Relaxed structures from a DFT study of the reaction MoOCl4 → MoOCl3* + Cl* (dissociative adsorption) on bare Mo(110)

They can include metastable forms and reference structures, such as a clean host or a free molecule. Learned potentials proposed many of the starting structures, and made any amorphous part.

A slab (Cl4Mo65O), relaxed in r2SCAN+rVV10 with the first 32 atoms held:
70
Lattice="10.8912 0 0 -3.6304 10.2683 0 0 0 27.5" pbc="T T F"
Mo 0.908 1.284 6
Mo 3.63 1.284 6
Mo 6.353 1.284 6
Mo 9.076 1.284 6
Mo 0 3.851 6
Mo 2.723 3.851 6
Mo 5.446 3.851 6
Mo 8.168 3.851 6
Mo -0.908 6.418 6
Mo 1.815 6.418 6
Mo 4.538 6.418 6
Mo 7.261 6.418 6
Mo -1.815 8.985 6
Mo 0.908 8.985 6
Mo 3.63 8.985 6
Mo 6.353 8.985 6
Mo 0 0 8.223
Mo 2.723 0 8.223
Mo 5.446 0 8.223
Mo 8.168 0 8.223
Mo -0.908 2.567 8.223
Mo 1.815 2.567 8.223
Mo 4.538 2.567 8.223
Mo 7.261 2.567 8.223
Mo -1.815 5.134 8.223
Mo 0.908 5.134 8.223
Mo 3.63 5.134 8.223
Mo 6.353 5.134 8.223
Mo -2.723 7.701 8.223
Mo 0 7.701 8.223
Mo 2.723 7.701 8.223
Mo 5.446 7.701 8.223
Mo 6.337 1.268 10.446
Mo 2.71 3.838 10.422
Mo 8.186 3.838 10.43
Mo -0.907 6.442 10.43
Mo 0.912 8.959 10.438
Mo 6.371 9 10.44
Mo 0.889 1.301 10.457
Mo 3.63 1.279 10.467
Mo 9.06 1.296 10.47
Mo 5.45 3.842 10.483
Mo -0.011 3.854 10.451
Mo 1.829 6.402 10.457
Mo 4.546 6.411 10.462
Mo 7.253 6.435 10.473
Mo -1.819 8.999 10.452
Mo 3.64 8.981 10.465
Mo -1.746 5.207 12.54
Mo 0.024 7.717 12.539
Mo 0.002 0.003 12.583
Mo 2.694 0.002 12.561
Mo 1.816 2.574 12.568
Mo 4.457 2.592 12.599
Mo 0.971 5.138 12.558
Mo 3.638 5.128 12.63
Mo 6.418 5.064 12.622
Mo 5.438 7.704 12.636
Mo 8.139 7.714 12.65
Mo 2.673 7.768 12.596
Mo 1.858 10.245 12.6
Mo 4.614 10.212 12.584
Mo 7.275 2.601 12.732
Mo 9.959 2.596 12.758
Cl 5.688 1.56 14.487
Cl 5.042 6.066 14.51
Cl -2.053 6.332 14.838
Mo 8.182 3.946 14.85
Cl -0.594 2.858 15.245
O 6.932 3.71 15.952

A slab (Cl4Mo65O), relaxed in r2SCAN+rVV10 with the first 32 atoms held:
70
Lattice="10.8912 0 0 -3.6304 10.2683 0 0 0 27.5" pbc="T T F"
Mo 0.908 1.284 6
Mo 3.63 1.284 6
Mo 6.353 1.284 6
Mo 9.076 1.284 6
Mo 0 3.851 6
Mo 2.723 3.851 6
Mo 5.446 3.851 6
Mo 8.168 3.851 6
Mo -0.908 6.418 6
Mo 1.815 6.418 6
Mo 4.538 6.418 6
Mo 7.261 6.418 6
Mo -1.815 8.985 6
Mo 0.908 8.985 6
Mo 3.63 8.985 6
Mo 6.353 8.985 6
Mo 0 0 8.223
Mo 2.723 0 8.223
Mo 5.446 0 8.223
Mo 8.168 0 8.223
Mo -0.908 2.567 8.223
Mo 1.815 2.567 8.223
Mo 4.538 2.567 8.223
Mo 7.261 2.567 8.223
Mo -1.815 5.134 8.223
Mo 0.908 5.134 8.223
Mo 3.63 5.134 8.223
Mo 6.353 5.134 8.223
Mo -2.723 7.701 8.223
Mo 0 7.701 8.223
Mo 2.723 7.701 8.223
Mo 5.446 7.701 8.223
Mo 0.913 1.274 10.441
Mo 3.615 1.278 10.426
Mo 6.37 1.308 10.448
Mo 9.085 1.295 10.438
Mo 1.81 6.404 10.427
Mo 7.281 6.421 10.421
Mo 0.89 8.953 10.448
Mo 2.739 3.847 10.45
Mo -0.003 3.855 10.458
Mo 5.449 3.854 10.477
Mo 8.163 3.875 10.46
Mo -0.92 6.416 10.46
Mo 4.541 6.425 10.484
Mo -1.821 8.978 10.455
Mo 3.612 8.999 10.472
Mo 6.336 8.987 10.479
Mo -0.893 2.559 12.547
Mo 0.047 0.019 12.589
Mo 2.653 0.06 12.643
Mo 5.358 0.066 12.571
Mo 7.319 2.52 12.608
Mo 1.788 2.58 12.577
Mo 0.928 5.118 12.55
Mo 6.372 5.128 12.643
Mo 9.039 5.144 12.577
Mo 3.546 5.15 12.613
Mo -2.725 7.709 12.589
Mo 0.001 7.697 12.611
Mo 5.551 7.655 12.622
Mo 8.243 0.008 12.71
Mo 4.488 2.618 12.663
Mo 2.755 7.63 12.695
O 4.264 8.527 13.966
Cl 4.898 4.358 14.561
Mo 2.62 9.656 14.561
Cl 4.093 0.762 14.817
Cl 7.747 1.309 14.922
Cl 1.312 7.6 14.892

A slab (Cl4Mo65O), relaxed in r2SCAN+rVV10 with the first 32 atoms held:
70
Lattice="10.8912 0 0 -3.6304 10.2683 0 0 0 27.5" pbc="T T F"
Mo 0.908 1.284 6
Mo 3.63 1.284 6
Mo 6.353 1.284 6
Mo 9.076 1.284 6
Mo 0 3.851 6
Mo 2.723 3.851 6
Mo 5.446 3.851 6
Mo 8.168 3.851 6
Mo -0.908 6.418 6
Mo 1.815 6.418 6
Mo 4.538 6.418 6
Mo 7.261 6.418 6
Mo -1.815 8.985 6
Mo 0.908 8.985 6
Mo 3.63 8.985 6
Mo 6.353 8.985 6
Mo 0 0 8.223
Mo 2.723 0 8.223
Mo 5.446 0 8.223
Mo 8.168 0 8.223
Mo -0.908 2.567 8.223
Mo 1.815 2.567 8.223
Mo 4.538 2.567 8.223
Mo 7.261 2.567 8.223
Mo -1.815 5.134 8.223
Mo 0.908 5.134 8.223
Mo 3.63 5.134 8.223
Mo 6.353 5.134 8.223
Mo -2.723 7.701 8.223
Mo 0 7.701 8.223
Mo 2.723 7.701 8.223
Mo 5.446 7.701 8.223
Mo 0.902 1.26 10.437
Mo 3.601 1.293 10.441
Mo 6.388 1.301 10.44
Mo 2.724 3.845 10.436
Mo 8.165 3.861 10.448
Mo 1.795 6.399 10.437
Mo 4.545 6.434 10.429
Mo 7.255 6.419 10.449
Mo 9.084 1.291 10.475
Mo -0.002 3.837 10.477
Mo 5.452 3.855 10.455
Mo -0.922 6.415 10.452
Mo -1.81 8.966 10.455
Mo 0.903 8.96 10.46
Mo 3.629 8.998 10.466
Mo 6.334 8.994 10.481
Mo 0.848 5.135 12.54
Mo 0.052 0.001 12.57
Mo 2.684 0.039 12.637
Mo 5.394 0.082 12.556
Mo -0.889 2.554 12.56
Mo 1.811 2.592 12.624
Mo 4.575 2.607 12.579
Mo 7.222 2.571 12.63
Mo 3.615 5.119 12.573
Mo 6.386 5.145 12.583
Mo 9.063 5.155 12.581
Mo 2.744 7.589 12.623
Mo -2.693 7.7 12.586
Mo 5.509 7.661 12.632
Mo 0.019 7.701 12.703
Mo 4.498 10.237 12.786
O 1.474 7.651 14.223
Cl 3.26 3.491 14.534
Mo 2.612 9.302 14.562
Cl 3.994 0.073 14.869
Cl 7.477 1.354 14.904
Cl 5.006 8.666 14.889

A slab (Cl4Mo65O), relaxed in r2SCAN+rVV10 with the first 32 atoms held:
70
Lattice="10.8912 0 0 -3.6304 10.2683 0 0 0 27.5" pbc="T T F"
Mo 0.908 1.284 6
Mo 3.63 1.284 6
Mo 6.353 1.284 6
Mo 9.076 1.284 6
Mo 0 3.851 6
Mo 2.723 3.851 6
Mo 5.446 3.851 6
Mo 8.168 3.851 6
Mo -0.908 6.418 6
Mo 1.815 6.418 6
Mo 4.538 6.418 6
Mo 7.261 6.418 6
Mo -1.815 8.985 6
Mo 0.908 8.985 6
Mo 3.63 8.985 6
Mo 6.353 8.985 6
Mo 0 0 8.223
Mo 2.723 0 8.223
Mo 5.446 0 8.223
Mo 8.168 0 8.223
Mo -0.908 2.567 8.223
Mo 1.815 2.567 8.223
Mo 4.538 2.567 8.223
Mo 7.261 2.567 8.223
Mo -1.815 5.134 8.223
Mo 0.908 5.134 8.223
Mo 3.63 5.134 8.223
Mo 6.353 5.134 8.223
Mo -2.723 7.701 8.223
Mo 0 7.701 8.223
Mo 2.723 7.701 8.223
Mo 5.446 7.701 8.223
Mo 0.908 1.257 10.438
Mo 6.377 1.311 10.433
Mo 2.73 3.84 10.44
Mo 1.783 6.388 10.422
Mo 4.544 6.44 10.431
Mo 3.645 8.984 10.429
Mo 3.614 1.291 10.453
Mo 9.091 1.3 10.46
Mo -0.001 3.836 10.479
Mo 5.452 3.856 10.467
Mo 8.16 3.864 10.458
Mo -0.934 6.417 10.453
Mo 7.236 6.437 10.474
Mo -1.808 8.97 10.476
Mo 0.907 8.962 10.461
Mo 6.342 8.992 10.469
Mo 5.46 0.067 12.547
Mo 0.839 5.134 12.535
Mo 0.042 0.004 12.591
Mo 2.719 0.024 12.633
Mo 8.183 0.006 12.641
Mo -0.876 2.564 12.552
Mo 1.818 2.582 12.626
Mo 4.582 2.592 12.602
Mo 7.238 2.586 12.64
Mo 3.617 5.113 12.573
Mo 6.369 5.154 12.582
Mo 9.057 5.163 12.587
Mo 2.723 7.59 12.568
Mo 8.162 7.715 12.595
Mo 0.018 7.687 12.713
Mo 5.415 7.728 12.763
O 1.478 7.665 14.202
Cl 3.247 3.511 14.539
Mo 2.82 9.161 14.546
Cl 4.301 0.186 14.831
Cl 7.766 1.128 14.869
Cl 4.912 8.004 15.21

A slab (Cl4Mo65O), relaxed in r2SCAN+rVV10 with the first 32 atoms held:
70
Lattice="10.8912 0 0 -3.6304 10.2683 0 0 0 27.5" pbc="T T F"
Mo 0.908 1.284 6
Mo 3.63 1.284 6
Mo 6.353 1.284 6
Mo 9.076 1.284 6
Mo 0 3.851 6
Mo 2.723 3.851 6
Mo 5.446 3.851 6
Mo 8.168 3.851 6
Mo -0.908 6.418 6
Mo 1.815 6.418 6
Mo 4.538 6.418 6
Mo 7.261 6.418 6
Mo -1.815 8.985 6
Mo 0.908 8.985 6
Mo 3.63 8.985 6
Mo 6.353 8.985 6
Mo 0 0 8.223
Mo 2.723 0 8.223
Mo 5.446 0 8.223
Mo 8.168 0 8.223
Mo -0.908 2.567 8.223
Mo 1.815 2.567 8.223
Mo 4.538 2.567 8.223
Mo 7.261 2.567 8.223
Mo -1.815 5.134 8.223
Mo 0.908 5.134 8.223
Mo 3.63 5.134 8.223
Mo 6.353 5.134 8.223
Mo -2.723 7.701 8.223
Mo 0 7.701 8.223
Mo 2.723 7.701 8.223
Mo 5.446 7.701 8.223
Mo 0.921 1.274 10.443
Mo -0.002 3.865 10.436
Mo 2.714 3.856 10.449
Mo 5.448 3.864 10.443
Mo 1.829 6.427 10.432
Mo 4.54 6.413 10.443
Mo -0.887 6.453 10.418
Mo -1.829 8.988 10.429
Mo 3.638 8.973 10.441
Mo 3.624 1.293 10.476
Mo 6.345 1.267 10.473
Mo 9.048 1.269 10.47
Mo 8.169 3.827 10.458
Mo 7.267 6.421 10.464
Mo 0.908 8.995 10.485
Mo 6.355 8.975 10.468
Mo 0.022 7.691 12.531
Mo 2.684 0.029 12.632
Mo -0.868 2.478 12.618
Mo 1.736 2.564 12.646
Mo 4.482 2.583 12.581
Mo 0.93 5.109 12.601
Mo 3.607 5.13 12.562
Mo 6.266 5.125 12.618
Mo -1.816 5.205 12.584
Mo 2.745 7.704 12.592
Mo 5.435 7.729 12.581
Mo -3.512 10.177 12.573
Mo 1.915 10.207 12.619
Mo 8.18 0.031 12.706
Mo 7.233 2.597 12.681
Mo 8.161 7.676 12.683
O 8.608 1.721 13.996
Cl 4.206 0.864 14.513
Mo 8.841 3.814 14.508
Cl 0.486 3.6 14.778
Cl 6.436 3.829 14.896
Cl -1.987 6.378 14.918
